Relaxed point defects in Ag2CuSbS4 (I-4)

Each is one defect in a periodic cell, named by the atoms that it adds and removes. Nearby atoms may have rearranged, and its site needn't be the most stable one. Unless it was free, the lattice is the bulk crystal's, which may come from another functional.

One S vacancy (Ag12Cu6S23Sb6, charge -2), loosely relaxed in r2SCAN+rVV10:
47
Lattice="2.8692 -8.6075 -5.3618 2.8692 8.6075 -5.3618 8.6075 -2.8692 5.3618" pbc="T T T"
Ag 5.702 -2.622 -7.75
S 4.275 1.385 -6.816
S 4.205 -4.398 -6.546
S 7.348 -1.127 -6.459
Cu 5.47 -0.253 -5.901
S 6.807 3.614 -5.819
Cu 5.689 -5.62 -5.384
Ag 8.537 -3.107 -5.268
Ag 2.921 2.963 -5.321
Ag 2.937 -2.612 -5.191
Cu 5.753 5.473 -5.108
S 10.225 -1.454 -4.218
S 4.477 -7.117 -4.121
S 12.755 -4.349 -4.103
S 4.547 -1.084 -4.081
S 6.73 -4.171 -4.006
S 4.254 4.369 -3.74
Sb 5.794 2.651 -2.929
Sb 5.817 -8.598 -2.778
Ag 8.478 -5.52 -2.834
Ag 3.046 -5.577 -2.686
Sb 11.442 -2.889 -2.734
Ag 8.53 5.684 -2.698
Ag 2.822 0.1 -2.573
Sb 5.372 -2.794 -2.477
Ag 8.983 -0.21 -2.419
S 7.523 -7.471 -1.462
S 7.199 -1.539 -1.377
S 7.1 4.099 -1.384
S 10.079 -9.99 -1.333
S 9.943 -4.096 -1.307
S 9.989 1.705 -1.298
S 1.683 -1.798 -1.236
S 4.228 1.73 -1.235
Ag 6.203 -5.734 -0.468
Ag 5.717 0.07 -0.155
Ag 0.164 -0.124 -0.1
Cu 8.776 -8.692 0.004
Cu 8.548 -2.789 -0.041
Cu 8.496 2.924 -0.044
S 4.14 -1.523 1.144
S 9.956 -7.198 1.233
S 7.386 -4.258 1.24
S 7.296 1.519 1.248
S 9.854 -1.42 1.267
Sb 8.689 -5.714 2.656
Sb 8.589 0.059 2.665

One Ag vacancy (Ag11Cu6S24Sb6, charge -1), loosely relaxed in r2SCAN+rVV10:
47
Lattice="2.8692 -8.6075 -5.3618 2.8692 8.6075 -5.3618 8.6075 -2.8692 5.3618" pbc="T T T"
Ag 5.757 -2.881 -8.041
S 4.435 1.33 -6.765
S 7.13 -1.246 -6.654
S 4.35 -4.468 -6.616
Ag 8.603 -2.855 -5.369
Cu 5.703 0.053 -5.41
Ag 2.922 2.832 -5.44
Ag 2.9 -8.556 -5.293
Cu 5.694 -5.762 -5.318
Ag 2.828 -2.899 -5.279
Cu 11.474 0.044 -5.305
S 6.996 -4.35 -4.089
S 12.73 -4.349 -4.077
S 4.511 -1.39 -4.111
S 10.235 -1.427 -4.091
S 7.008 1.387 -4.108
S 4.491 4.339 -4.115
S 4.432 -7.07 -3.974
Sb 5.733 -8.599 -2.721
Ag 8.601 -5.756 -2.666
Sb 5.719 -2.892 -2.663
Ag 2.882 -0.035 -2.678
Ag 8.652 0.007 -2.691
Sb 5.742 2.857 -2.704
Sb 11.509 -2.864 -2.638
S 4.171 -4.194 -1.431
S 9.992 -9.844 -1.254
S 7.207 -7.362 -1.259
S 9.986 -4.136 -1.262
S 1.45 -1.595 -1.257
S 7.227 -1.587 -1.295
S 4.24 1.627 -1.285
S 9.996 1.634 -1.273
S 7.205 4.132 -1.283
Ag 5.694 -5.68 -0.082
Cu 2.894 -2.896 -0.071
Cu 8.587 -2.842 0.012
Ag 5.728 0.007 -0.01
Cu 8.578 2.896 0.011
S 7.333 -4.275 1.267
S 4.129 -1.517 1.258
S 9.885 -1.468 1.27
S 7.354 1.46 1.283
S 9.923 -7.301 1.399
Sb 8.631 -5.766 2.655
Ag 5.767 -2.864 2.696
Sb 8.623 -0.009 2.7

One Cu vacancy (Ag12Cu5S24Sb6, charge -1), relaxed in r2SCAN+rVV10:
47
Lattice="2.8692 -8.6075 -5.3618 2.8692 8.6075 -5.3618 8.6075 -2.8692 5.3618" pbc="T T T"
Ag 5.736 0.006 -10.689
Sb 8.611 -0.032 -8.031
Ag 5.687 2.764 -7.966
Ag 5.846 -2.788 -7.948
S 4.339 -4.436 -6.642
S 7.091 -1.08 -6.576
S 4.359 1.13 -6.567
Ag 8.512 -2.807 -5.46
Ag 2.925 2.851 -5.46
Cu 5.715 -5.697 -5.37
Cu 5.707 5.748 -5.362
Ag 2.889 -2.802 -5.275
Cu 11.437 0.009 -5.35
Ag 8.585 2.808 -5.278
S 4.645 -1.402 -4.172
S 6.86 1.365 -4.162
S 4.507 -7.136 -4.084
S 7.018 -4.363 -4.079
S 12.729 -4.353 -4.052
S 10.185 -1.412 -4.095
S 4.45 4.352 -4.068
Ag 3.004 -0.103 -2.763
Ag 8.526 0.053 -2.751
Ag 8.653 -5.753 -2.694
Sb 5.711 -2.902 -2.702
Sb 11.485 -2.838 -2.662
Sb 11.496 2.848 -2.676
Sb 5.761 2.859 -2.716
Ag 8.63 5.719 -2.672
S 9.996 -9.854 -1.274
S 7.226 -7.33 -1.3
S 4.246 -4.158 -1.269
S 9.99 -4.12 -1.286
S 1.485 -1.582 -1.291
S 7.205 -1.624 -1.297
S 4.236 1.638 -1.311
S 9.976 1.609 -1.287
S 7.188 4.155 -1.258
Ag 5.721 0.016 -0.057
Cu 8.596 -2.833 0.008
Cu 8.582 2.901 0.004
S 7.368 1.434 1.249
S 9.889 -7.241 1.279
S 7.367 -4.288 1.263
S 4.141 -1.492 1.265
S 9.909 -1.493 1.286
Sb 8.642 -0.017 2.682

One Sb vacancy (Ag12Cu6S24Sb5, charge -5), loosely relaxed in r2SCAN+rVV10:
47
Lattice="2.8692 -8.6075 -5.3618 2.8692 8.6075 -5.3618 8.6075 -2.8692 5.3618" pbc="T T T"
Ag 5.706 -0.054 -10.65
Ag 5.837 -3.113 -8.177
Sb 8.603 0.043 -7.998
Ag 5.501 2.906 -7.731
S 7.106 -1.305 -6.667
S 4.313 -4.503 -6.593
S 4.606 1.073 -6.236
Ag 8.575 -3.211 -6.056
Ag 3.115 3.079 -5.524
Cu 11.297 -0.061 -5.351
Cu 5.686 -5.874 -5.341
Ag 2.849 -2.834 -5.307
Cu 6.145 -0.067 -5.006
Ag 8.355 2.987 -4.957
S 10.005 -1.685 -4.384
S 6.999 -4.386 -4.18
S 4.667 4.382 -4.131
S 12.724 -4.396 -3.986
S 4.573 -1.495 -4.017
S 4.351 -7.07 -3.912
S 6.753 1.605 -3.77
Ag 8.537 0.039 -3.312
Ag 8.63 -5.737 -2.73
Sb 11.578 -2.665 -2.656
Ag 3.095 0.273 -2.658
Sb 5.811 -2.991 -2.596
Sb 11.481 2.835 -2.601
Ag 8.365 5.605 -2.499
S 1.579 -1.318 -1.458
S 10.069 -4.107 -1.353
S 9.854 1.409 -1.414
S 7.233 3.73 -1.446
S 9.925 -9.924 -1.278
S 7.247 -1.587 -1.27
S 4.305 1.806 -1.294
S 7.125 -7.211 -1.229
S 4.167 -3.985 -1.138
Ag 5.705 0.187 -0.174
Cu 8.686 -2.834 -0.044
Cu 2.651 -2.594 0.021
Cu 8.662 2.843 -0.04
S 9.834 -7.317 1.248
S 9.965 -1.387 1.162
S 7.435 -4.263 1.268
S 4.17 -1.377 1.296
S 7.407 1.427 1.286
Sb 8.63 -0.081 2.69

One Sb vacancy (Ag12Cu6S24Sb5, charge -4, atomic moments summing to 0.8 μB), relaxed in r2SCAN+rVV10:
47
Lattice="2.8692 -8.6075 -5.3618 2.8692 8.6075 -5.3618 8.6075 -2.8692 5.3618" pbc="T T T"
Ag 5.787 -3.016 -8.133
Sb 8.605 0.015 -8.019
Ag 5.56 2.872 -7.785
S 4.323 -4.498 -6.575
S 7.124 -1.295 -6.637
S 4.578 1.08 -6.304
Ag 8.63 -3.152 -5.919
Ag 3.053 2.967 -5.542
Cu 5.724 -5.864 -5.361
Ag 14.305 -2.9 -5.318
Ag 2.884 -2.812 -5.31
Cu 11.36 -0.032 -5.35
Cu 5.592 5.883 -5.248
Cu 6.107 -0.037 -5.032
Ag 8.418 2.937 -5.006
S 10.06 -1.6 -4.303
S 6.993 -4.387 -4.176
S 4.513 4.35 -4.119
S 4.381 -7.096 -3.965
S 12.703 -4.394 -4.027
S 4.551 -1.438 -3.992
S 6.754 1.633 -3.807
Ag 8.568 0.115 -3.274
Ag 8.631 -5.739 -2.732
Sb 11.561 -2.71 -2.651
Sb 5.803 -2.965 -2.627
Sb 11.484 2.819 -2.649
Ag 2.945 0.204 -2.518
Ag 8.393 5.675 -2.502
S 7.207 3.811 -1.512
S 9.911 1.486 -1.372
S 9.956 -9.897 -1.302
S 7.161 -7.253 -1.254
S 10.042 -4.118 -1.333
S 7.261 -1.587 -1.296
S 1.539 -1.498 -1.348
S 4.311 1.771 -1.333
S 4.223 -4.052 -1.178
Ag 5.695 0.136 -0.194
Cu 8.604 2.895 -0.087
Cu 8.656 -2.824 -0.019
S 9.939 -1.428 1.232
S 7.38 1.455 1.21
S 9.882 -7.302 1.257
S 7.426 -4.258 1.291
S 4.188 -1.402 1.262
Sb 8.622 -0.007 2.667

One interstitial S atom (Ag12Cu6S25Sb6, charge -2), loosely relaxed in r2SCAN+rVV10:
49
Lattice="2.8692 -8.6075 -5.3618 2.8692 8.6075 -5.3618 8.6075 -2.8692 5.3618" pbc="T T T"
Ag 5.998 -2.915 -8.077
S 4.516 1.339 -6.781
S 4.506 -4.459 -6.724
S 7.147 -1.184 -6.72
Ag 3.13 -2.675 -5.613
Cu 5.738 -5.803 -5.388
Cu 5.828 0.121 -5.402
Ag 3.094 2.282 -5.06
Ag 8.569 -2.494 -5.045
S 4.486 -7.279 -4.248
S 12.728 -4.603 -4.16
S 6.948 -4.255 -4.157
S 10.461 -1.12 -4.151
S 4.586 -1.281 -4.099
S 7.123 1.423 -4.071
S 4.624 4.195 -4.133
S 9.768 -6.918 -3.625
Ag 2.892 -5.717 -2.988
Sb 11.646 -2.818 -2.872
Ag 8.481 -0.457 -2.875
Sb 5.834 -8.598 -2.748
Sb 5.673 -2.871 -2.67
Sb 11.58 2.519 -2.597
Sb 5.918 2.917 -2.595
Ag 3.069 -0.005 -2.511
Ag 8.234 -5.334 -2.269
S 10.222 -9.738 -1.43
S 4.168 -4.169 -1.358
S 10.149 -3.963 -1.357
S 1.556 -1.636 -1.363
S 7.143 -7.338 -1.17
S 7.142 -1.729 -1.155
S 8.797 1.46 -1.189
S 4.429 1.642 -1.201
S 7.067 4.533 -1.197
Cu 8.87 -8.43 -0.198
Ag 11.314 5.558 -0.216
Ag 5.75 -5.53 0.038
Cu 8.655 -2.959 0.009
Cu 2.859 -2.832 0.016
Ag 5.864 -0.002 0.186
S 10.166 1.443 0.289
Cu 7.839 3.12 0.319
S 10.138 -7.008 0.999
S 7.526 -4.428 1.353
S 4.22 -1.595 1.361
S 9.858 -1.762 1.468
Sb 8.759 0.227 2.391
Ag 6.075 -3.018 2.83

One interstitial S atom (Ag12Cu6S25Sb6, charge -1, atomic moments summing to 0.8 μB), relaxed in r2SCAN+rVV10:
49
Lattice="2.8692 -8.6075 -5.3618 2.8692 8.6075 -5.3618 8.6075 -2.8692 5.3618" pbc="T T T"
Ag 5.849 -2.841 -8.191
S 4.482 -4.44 -6.766
S 7.15 -1.24 -6.762
S 4.529 1.302 -6.73
Ag 3.111 -2.748 -5.506
Cu 5.733 -5.763 -5.432
Cu 5.909 0.068 -5.39
Cu 5.684 5.769 -5.33
Ag 8.576 -2.618 -5.173
Ag 3.105 2.257 -4.983
S 4.525 -7.194 -4.187
S 6.957 -4.277 -4.155
S 10.451 -1.22 -4.191
S 12.74 -4.215 -4.134
S 4.607 -1.299 -4.105
S 7.133 1.448 -4.108
S 4.591 4.216 -4.107
S 9.839 -6.861 -3.689
Ag 8.42 -0.509 -3.028
Ag 2.907 -5.7 -2.912
Sb 5.836 -8.605 -2.742
Sb 5.688 -2.886 -2.667
Sb 11.526 -2.766 -2.698
Sb 5.899 2.898 -2.607
Ag 3.093 -0.016 -2.542
Sb 11.545 2.589 -2.542
Ag 8.181 -5.462 -2.317
S 10.163 -9.711 -1.433
S 4.172 -4.138 -1.326
S 10.086 -4.078 -1.304
S 1.564 -1.595 -1.343
S 7.169 -1.715 -1.183
S 8.76 1.313 -1.225
S 4.423 1.638 -1.201
S 7.173 4.419 -1.223
S 7.104 -7.381 -1.103
Cu 8.854 -8.419 -0.154
Ag 5.774 -5.495 0.019
Cu 8.646 -2.961 0.017
Ag 5.888 0.011 0.186
S 10.07 1.353 0.296
Cu 8.244 3.083 0.252
S 10.092 -7.032 1.095
S 4.215 -1.569 1.326
S 7.511 -4.401 1.369
S 9.838 -1.765 1.484
Sb 8.705 0.21 2.416
Ag 6.023 -2.938 2.749
Ag 8.607 -2.865 5.125

One interstitial Ag atom (Ag13Cu6S24Sb6, charge +1), loosely relaxed in r2SCAN+rVV10:
49
Lattice="2.8692 -8.6075 -5.3618 2.8692 8.6075 -5.3618 8.6075 -2.8692 5.3618" pbc="T T T"
Ag 5.754 -1.43 -8.085
S 4.236 -4.554 -6.706
S 4.405 1.236 -6.733
S 7.464 -1.215 -6.476
Cu 5.665 -5.758 -5.451
Cu 5.76 -0.033 -5.451
Cu 11.401 0.025 -5.311
Ag 8.779 -3.099 -5.229
Ag 2.977 2.507 -5.159
S 12.512 -4.287 -4.252
S 6.919 -4.374 -4.179
S 4.488 -1.414 -4.173
S 4.556 4.29 -4.159
S 4.513 -7.154 -4.082
S 6.995 1.349 -4.12
S 10.105 -1.325 -4.048
Ag 2.103 4.738 -3.655
Ag 8.608 -5.613 -2.76
Ag 2.877 -0.056 -2.779
Sb 5.911 -8.546 -2.688
Ag 2.928 -5.698 -2.711
Sb 5.717 -2.89 -2.736
Sb 11.355 -2.812 -2.672
Sb 5.73 2.798 -2.705
Sb 11.483 2.834 -2.671
Ag 8.541 0.099 -2.581
Ag 8.572 5.673 -2.637
S 7.334 -7.239 -1.288
S 4.252 -4.1 -1.287
S 9.967 -4.139 -1.253
S 7.205 -1.653 -1.326
S 1.48 -1.592 -1.299
S 4.194 1.573 -1.34
S 7.256 3.973 -1.289
S 9.876 -9.962 -1.172
S 10.147 1.464 -1.196
Ag 5.704 -5.769 -0.065
Ag 5.688 -0.049 -0.118
Ag 11.481 -5.759 -0.025
Cu 8.461 -2.976 -0.018
Cu 2.851 -2.81 -0.021
Ag 0.053 -0.005 0.023
Cu 8.561 2.556 -0.037
S 9.869 -7.227 1.268
S 7.269 -4.347 1.304
S 9.719 -1.598 1.273
S 4.166 -1.518 1.274
S 7.224 1.368 1.3
Sb 8.442 -0.153 2.721

One interstitial Cu atom (Ag12Cu7S24Sb6, charge +1), relaxed in r2SCAN+rVV10:
49
Lattice="2.8692 -8.6075 -5.3618 2.8692 8.6075 -5.3618 8.6075 -2.8692 5.3618" pbc="T T T"
Ag 6.348 -2.774 -8.088
S 4.293 -4.619 -6.699
S 4.324 1.333 -6.65
S 7.137 -1.07 -6.577
Ag 8.587 -2.799 -5.463
Cu 11.447 0.034 -5.356
Ag 8.594 2.855 -5.378
Cu 5.797 -5.734 -5.344
Cu 5.594 0.079 -5.313
Cu 5.761 5.729 -5.337
S 4.459 -1.483 -4.165
S 4.513 4.207 -4.187
S 4.49 -7.099 -4.089
S 7.033 -4.309 -4.141
S 12.744 -4.24 -4.089
S 10.155 -1.339 -4.116
S 6.992 1.369 -4.088
Cu 12.358 -6.025 -2.886
Ag 8.591 -5.755 -2.76
Sb 5.79 -8.562 -2.698
Ag 2.867 -5.705 -2.706
Sb 5.745 -2.891 -2.703
Sb 11.417 -2.76 -2.678
Ag 2.94 -0.118 -2.686
Ag 8.575 -0.002 -2.652
Sb 5.741 2.806 -2.664
Ag 8.514 5.61 -2.684
S 7.256 -7.295 -1.295
S 4.264 -4.135 -1.296
S 9.946 -4.109 -1.35
S 1.498 -1.664 -1.27
S 7.198 -1.611 -1.275
S 4.221 1.566 -1.296
S 9.983 1.611 -1.298
S 9.85 -10.002 -1.217
S 7.161 4.078 -1.199
Ag 11.451 -5.732 -0.195
Ag 0.136 0.057 -0.121
Cu 8.542 -2.904 -0.016
Ag 5.751 0.029 0.004
Ag 11.353 -0.04 0.008
Cu 8.641 2.895 0.017
S 9.889 -7.199 1.226
S 7.319 -4.297 1.274
S 9.882 -1.631 1.266
S 4.144 -1.484 1.274
S 7.452 1.406 1.35
Sb 8.614 -5.762 2.658
Sb 8.541 -0.289 2.709

One interstitial Sb atom (Ag12Cu6S24Sb7, charge +3), loosely relaxed in r2SCAN+rVV10:
49
Lattice="2.8692 -8.6075 -5.3618 2.8692 8.6075 -5.3618 8.6075 -2.8692 5.3618" pbc="T T T"
S 4.123 -4.458 -6.69
S 7.146 -1.04 -6.684
S 4.29 1.343 -6.656
Cu 5.652 -5.603 -5.459
Ag 8.599 -2.829 -5.54
Cu 5.582 0.044 -5.384
Cu 11.308 0.09 -5.311
Ag 8.531 2.895 -5.33
S 4.832 3.949 -4.35
S 4.439 -7.013 -4.157
S 6.979 -4.271 -4.221
S 12.567 -4.124 -4.145
S 4.446 -1.417 -4.124
S 10.097 -1.379 -4.114
S 7.087 1.203 -4.127
Sb 2.021 5.043 -3.594
Ag 4.565 5.831 -2.897
Ag 8.556 -5.598 -2.785
Sb 5.798 -8.35 -2.704
Ag 2.878 -5.691 -2.664
Sb 5.748 -2.867 -2.727
Sb 11.434 2.873 -2.667
Sb 11.288 -2.751 -2.571
Ag 2.838 -0.171 -2.642
Ag 8.589 -0.097 -2.586
Sb 5.836 2.55 -2.634
Ag 8.506 5.653 -2.594
S 7.265 -7.151 -1.263
S 4.274 -4.096 -1.315
S 4.091 1.592 -1.316
S 9.969 1.571 -1.265
S 9.912 -4.156 -1.241
S 1.383 -1.63 -1.172
S 7.163 -1.643 -1.223
S 7.154 3.995 -1.228
S 9.776 -9.912 -1.149
Ag 5.63 0.001 -0.112
Ag 11.491 -11.377 -0.036
Cu 8.502 -2.937 0.047
Cu 2.957 -2.747 -0.042
Ag 11.369 -5.717 0.128
Ag 11.348 -0.153 0.134
Cu 8.527 2.787 0.127
S 9.793 -7.241 1.317
S 7.245 -4.274 1.347
S 7.21 1.376 1.303
S 9.77 -1.617 1.358
S 4.106 -1.441 1.374
Sb 8.357 -0.214 2.711

One interstitial Sb atom (Ag12Cu6S24Sb7, charge +2, atomic moments summing to 0.7 μB), loosely relaxed in r2SCAN+rVV10:
49
Lattice="2.8692 -8.6075 -5.3618 2.8692 8.6075 -5.3618 8.6075 -2.8692 5.3618" pbc="T T T"
S 7.22 -1.004 -6.671
S 4.297 1.354 -6.657
S 4.043 -4.462 -6.621
Ag 8.66 -2.817 -5.574
Cu 5.659 -5.575 -5.476
Ag 2.87 -8.538 -5.352
Cu 5.621 0.053 -5.41
Cu 11.319 0.083 -5.318
Ag 8.493 2.845 -5.312
Ag 2.753 2.676 -5.139
S 4.919 3.893 -4.459
S 7.001 -4.234 -4.251
S 4.466 -7.017 -4.173
S 12.465 -4.13 -4.21
S 4.464 -1.371 -4.12
S 10.101 -1.367 -4.094
S 7.115 1.141 -4.071
Sb 2.019 5.045 -3.472
Ag 4.563 5.79 -2.897
Ag 8.557 -5.556 -2.801
Sb 5.83 -8.359 -2.73
Ag 2.893 -5.689 -2.68
Sb 5.764 -2.848 -2.745
Sb 5.854 2.584 -2.683
Sb 11.403 2.853 -2.65
Sb 11.31 -2.751 -2.576
Ag 2.813 -0.172 -2.638
Ag 8.469 5.663 -2.601
Ag 8.664 -0.079 -2.493
S 4.082 1.638 -1.381
S 7.273 -7.148 -1.283
S 4.301 -4.093 -1.326
S 9.91 -4.129 -1.227
S 1.368 -1.638 -1.176
S 7.167 -1.644 -1.229
S 10.012 1.559 -1.199
S 7.172 3.974 -1.249
S 9.778 -9.938 -1.144
Ag 5.579 -0.001 -0.228
Cu 2.979 -2.729 -0.071
Cu 8.476 -2.957 0.06
Cu 8.486 2.713 0.127
Ag 11.345 -5.663 0.21
S 9.792 -7.236 1.323
S 4.141 -1.414 1.322
S 7.11 1.35 1.29
S 7.22 -4.298 1.351
S 9.708 -1.614 1.395
Sb 8.309 -0.172 2.712

S in place of one Ag atom (Ag11Cu6S25Sb6, charge +1), loosely relaxed in r2SCAN+rVV10:
48
Lattice="2.8692 -8.6075 -5.3618 2.8692 8.6075 -5.3618 8.6075 -2.8692 5.3618" pbc="T T T"
Ag 5.747 -2.83 -8.215
S 4.428 -4.473 -6.814
S 7.139 -1.23 -6.803
S 4.412 1.238 -6.725
Cu 5.844 -5.615 -5.485
Ag 8.547 -2.865 -5.534
Ag 3.05 2.909 -5.472
Ag 2.933 -3.057 -5.388
Cu 5.747 -0.028 -5.43
Cu 11.166 0.006 -4.998
S 13.527 -2.67 -4.748
S 4.714 -7.073 -4.188
S 12.481 -4.444 -4.152
S 4.538 -1.464 -4.165
S 7.028 1.426 -4.241
S 4.564 4.424 -4.206
S 7.121 -4.37 -4.09
S 9.937 -1.512 -3.906
Sb 5.851 -8.576 -2.756
Ag 3.059 -5.804 -2.751
Ag 2.852 -0.078 -2.817
Sb 5.715 2.841 -2.819
Ag 8.691 -5.78 -2.651
Sb 5.823 -2.888 -2.718
Ag 8.454 0.126 -2.632
Ag 8.626 5.723 -2.621
Sb 11.31 -2.895 -2.5
S 4.245 1.585 -1.422
S 7.154 4.075 -1.352
S 4.298 -4.093 -1.318
S 7.25 -1.611 -1.251
S 10.067 1.594 -1.319
S 7.321 -7.389 -1.231
S 1.49 -1.465 -1.219
S 9.956 -4.212 -1.081
S 9.602 -10.185 -0.674
Cu 8.53 2.744 -0.167
Ag 5.861 -5.671 -0.084
Cu 2.949 -2.723 -0.056
Ag 5.831 0.134 -0.1
Cu 8.56 -2.824 0.106
S 10.026 -1.4 1.115
S 9.866 -7.266 1.345
S 4.301 -1.442 1.252
S 7.428 1.457 1.312
S 7.359 -4.246 1.361
Sb 8.724 -5.678 2.743
Sb 8.626 -0.201 2.684

S in place of one Cu atom (Ag12Cu5S25Sb6, charge +1), loosely relaxed in r2SCAN+rVV10:
48
Lattice="2.8692 -8.6075 -5.3618 2.8692 8.6075 -5.3618 8.6075 -2.8692 5.3618" pbc="T T T"
Ag 5.731 -2.788 -8.129
S 7.158 -1.151 -6.88
S 4.303 1.418 -6.928
S 4.361 -4.324 -6.647
Ag 8.543 -2.773 -5.602
Cu 5.729 -5.605 -5.412
Ag 8.49 2.543 -5.316
Cu 5.639 5.634 -5.284
Ag 3.012 -2.692 -5.186
S 5.47 -0.252 -4.595
S 10.232 -1.435 -4.313
S 4.542 -7.125 -4.218
S 7.074 -4.298 -4.156
S 12.768 -4.285 -4.226
S 4.321 4.231 -4.175
S 6.915 0.923 -3.719
S 4.311 -1.38 -3.316
Sb 5.83 -8.619 -2.851
Ag 3.053 -5.696 -2.787
Sb 11.504 -2.829 -2.82
Sb 5.656 2.917 -2.691
Ag 8.662 -5.649 -2.646
Ag 8.984 -0.365 -2.476
Sb 5.884 -3.14 -2.438
Ag 2.445 0.361 -2.27
S 10.01 -9.813 -1.387
S 7.249 -7.343 -1.365
S 9.879 1.67 -1.367
S 7.203 4.193 -1.386
S 10.129 -4.102 -1.283
S 1.453 -1.706 -1.264
S 7.276 -1.667 -1.179
S 4.292 1.665 -1.201
S 4.234 -4.279 -1.087
Ag 11.342 -0.06 -0.261
Cu 8.664 -8.534 -0.071
Cu 8.546 2.985 -0.05
Cu 8.642 -2.979 0.038
Ag 5.827 0.042 -0.023
S 4.179 -1.502 1.099
S 9.943 -7.187 1.203
S 7.301 -4.389 1.196
S 9.84 -1.418 1.242
S 7.353 1.558 1.232
Sb 8.609 -5.793 2.624
Ag 5.802 -2.844 2.57
Sb 8.629 0.115 2.648
Ag 8.649 -2.791 5.202

S in place of one Sb atom (Ag12Cu6S25Sb5, charge +1), relaxed in r2SCAN+rVV10:
48
Lattice="2.8692 -8.6075 -5.3618 2.8692 8.6075 -5.3618 8.6075 -2.8692 5.3618" pbc="T T T"
Ag 5.745 -0.003 -10.713
Ag 5.755 -2.819 -8.05
S 4.342 -4.464 -6.69
S 4.331 1.304 -6.679
S 7.095 -1.165 -6.63
Cu 5.798 -5.694 -5.461
Ag 8.645 -2.882 -5.52
Ag 2.875 -2.868 -5.373
Cu 11.441 0.013 -5.352
Cu 5.692 0.119 -5.305
Ag 2.904 2.915 -5.29
Ag 8.576 2.834 -5.243
Cu 5.73 5.626 -5.24
S 4.572 -7.133 -4.202
S 12.675 -4.373 -4.157
S 7.046 -4.336 -4.103
S 4.499 -1.411 -4.08
S 10.175 -1.423 -4.126
S 6.839 1.513 -3.922
S 4.602 4.194 -3.916
Sb 5.764 -8.586 -2.692
Ag 2.967 -5.796 -2.736
Sb 5.762 -2.902 -2.678
Sb 11.457 -2.882 -2.7
Ag 8.637 0.012 -2.659
S 5.728 2.837 -2.712
Ag 8.582 5.673 -2.653
Ag 8.621 -5.761 -2.647
Ag 2.918 -0.042 -2.61
S 4.361 1.775 -1.456
S 7.098 4.019 -1.399
S 9.966 -9.876 -1.279
S 4.274 -4.167 -1.275
S 9.986 -4.116 -1.272
S 7.2 -1.588 -1.275
S 10.019 1.611 -1.252
S 7.186 -7.311 -1.233
S 1.53 -1.677 -1.184
Ag 5.655 0.062 -0.108
Cu 8.483 2.889 -0.077
Cu 8.577 -2.845 0.008
S 9.889 -7.252 1.275
S 7.386 -4.291 1.311
S 4.151 -1.474 1.277
S 9.89 -1.514 1.306
S 7.314 1.438 1.261
Sb 8.667 -5.77 2.705
Sb 8.59 -0.032 2.664

Ag in place of one S atom (Ag13Cu6S23Sb6, charge +1), loosely relaxed in r2SCAN+rVV10:
48
Lattice="2.8692 -8.6075 -5.3618 2.8692 8.6075 -5.3618 8.6075 -2.8692 5.3618" pbc="T T T"
Ag 5.872 -2.73 -7.864
S 4.25 1.307 -6.675
S 4.334 -4.43 -6.647
S 7.276 -1.102 -6.364
Cu 5.285 -0.419 -5.734
Cu 5.751 -5.704 -5.457
Ag 8.634 -3.075 -5.354
Ag 2.872 8.586 -5.364
Cu 11.549 -0.052 -5.284
Ag 2.911 2.988 -5.268
Cu 5.705 5.724 -5.292
Ag 7.295 0.935 -4.59
S 4.483 -7.094 -4.137
S 6.952 -4.38 -4.085
S 10.199 -1.477 -4.145
S 12.778 -4.401 -4.041
S 4.322 -1.389 -4.021
S 4.509 4.367 -3.943
Sb 5.926 2.671 -2.889
Sb 5.751 -8.532 -2.698
Ag 2.931 -5.738 -2.666
Sb 5.719 -2.852 -2.705
Sb 11.452 -2.933 -2.706
Ag 8.527 -5.76 -2.609
Ag 2.781 0.129 -2.601
Ag 8.562 5.747 -2.624
Ag 8.925 -0.209 -2.435
S 4.319 1.674 -1.362
S 7.195 4.061 -1.357
S 10.007 -9.874 -1.279
S 9.922 -4.09 -1.277
S 1.51 -1.612 -1.258
S 7.151 -1.514 -1.281
S 9.978 1.662 -1.259
S 7.247 -7.402 -1.156
S 4.246 -4.101 -1.228
Ag 6.03 -5.509 -0.296
Ag 11.397 -5.734 -0.06
Cu 8.547 -2.766 -0.02
Ag 5.656 0.067 0.021
Cu 8.542 2.882 0.023
S 9.874 -7.226 1.312
S 7.367 -4.181 1.33
S 4.095 -1.459 1.312
S 9.842 -1.408 1.251
S 7.285 1.509 1.297
Sb 8.627 -5.718 2.694
Sb 8.583 0.045 2.677

Ag in place of one S atom (Ag13Cu6S23Sb6, charge -1), loosely relaxed in r2SCAN+rVV10:
48
Lattice="2.8692 -8.6075 -5.3618 2.8692 8.6075 -5.3618 8.6075 -2.8692 5.3618" pbc="T T T"
Ag 5.79 -2.566 -7.625
S 4.165 1.345 -6.798
S 4.224 -4.415 -6.552
S 7.33 -0.941 -6.245
Cu 5.253 -0.4 -5.895
S 6.885 3.549 -5.886
Ag 2.939 -2.56 -5.356
Cu 5.63 -5.615 -5.292
Ag 8.505 -3.053 -5.329
Ag 2.915 3.065 -5.28
Cu 5.81 5.322 -4.975
Ag 7.052 1.279 -4.796
S 10.256 -1.4 -4.299
S 12.832 -4.343 -4.052
S 4.441 -7.129 -4.046
S 6.706 -4.105 -4.025
S 4.42 -1.084 -3.985
S 4.269 4.318 -3.604
Ag 8.473 -5.504 -2.945
Sb 11.406 -2.87 -2.811
Sb 5.827 -8.578 -2.741
Ag 2.909 -5.588 -2.69
Ag 8.764 -0.074 -2.725
Sb 5.737 2.606 -2.655
Ag 8.546 5.653 -2.678
Sb 5.363 -2.778 -2.447
Ag 2.678 0.099 -2.44
S 7.613 -7.478 -1.524
S 10.141 -10.034 -1.352
S 9.908 -4.071 -1.396
S 7.2 -1.477 -1.433
S 9.973 1.648 -1.395
S 7.137 4.081 -1.269
S 1.695 -1.929 -1.151
S 4.177 1.646 -1.055
Ag 6.363 -5.69 -0.498
Cu 8.544 -2.735 -0.104
Ag 0.238 -0.142 -0.137
Cu 8.882 -8.681 -0.037
Ag 5.755 -0.016 -0.003
Cu 8.632 2.912 -0.016
S 9.998 -7.152 1.181
S 7.438 -4.2 1.242
S 4.101 -1.58 1.208
S 7.362 1.521 1.249
S 9.884 -1.429 1.252
Sb 8.709 -5.719 2.644
Sb 8.62 0.038 2.653
